Hf2NbTl (Cmcm)

Hf2NbTl was derived from Hf2NbAl (Cmcm; itself a constructed crystal) by replacing Al by Tl.

The DFT code relaxed the cell in r2SCAN, with the DFT code's soft PAW datasets, plane waves to 500 eV, Gaussian smearing of 0.1 eV. A copy was also relaxed with the hybrid HSE06, PBEsol and the machine-learned potential PET-OMat-S.

Computing times, on virtual CPUs of a shared AMD EPYC server
Method | k-points | One run
r2SCAN | 7×7×8 | 1.7 min on 1 CPU
PBEsol | 7×7×8 | 81 s on 1 CPU
r2SCAN+SOC | 7×7×8 | 67 s on 4 CPUs
HSE06 | 6×6×7 | 51 s on 8 CPUs
HISS | 6×6×7 | 56 s on 8 CPUs
PET-OMat-S | n/a | under 1 s on 1 CPU
One run is the wall time to compute the 8-atom cell from scratch, at fixed geometry with those k-points, plus any analysis of its bands, orbitals and charges, which differs between methods.

HSE06 tends to make a metal's bands too wide and its moments too large, so a GGA is often nearer to measurement. The density of states is a broadened average over interpolated bands, and can be 20% or more from the value at the Fermi level itself.

Property | Method and value
Formation energy (eV/atom) | r2SCAN gives −0.007, HSE06 gives −0.004, PBEsol gives −0.013, PET-OMat-S gives 0.029
Volume per atom (Å³) | r2SCAN gives 20.81, HSE06 gives 20.92, PBEsol gives 20.24, PET-OMat-S gives 21.08
Bulk modulus (GPa) | r2SCAN gives 122, PBEsol gives 125, PET-OMat-S gives 111
Density of states at E_F (states/eV per atom) | r2SCAN gives 0.84, HSE06 gives 0.71, PBEsol gives 0.89
Shear modulus (GPa) | r2SCAN gives 47, PBEsol gives 47, PET-OMat-S gives 42
Debye temperature from elasticity (K) | r2SCAN gives 230, PBEsol gives 229, PET-OMat-S gives 217

It has no band gap in r2SCAN, and the states at the Fermi level are mainly Hf d and Nb d. It has none in HSE06 or HISS either.

At 0 K, PBEsol finds no imaginary vibration at the zone centre.

The crystal is orthorhombic (Cmcm). Its primitive cell in POSCAR format:
Hf2NbTl
1.0
0 3.2973 -5.0641
0 3.2973 5.0641
4.9846 0 0
Tl Nb Hf
2 2 4
Direct
0.1527 0.8473 0.75
0.8473 0.1527 0.25
0.6321 0.3679 0.75
0.3679 0.6321 0.25
0.1484 0.3581 0.75
0.8516 0.6419 0.25
0.3581 0.1484 0.25
0.6419 0.8516 0.75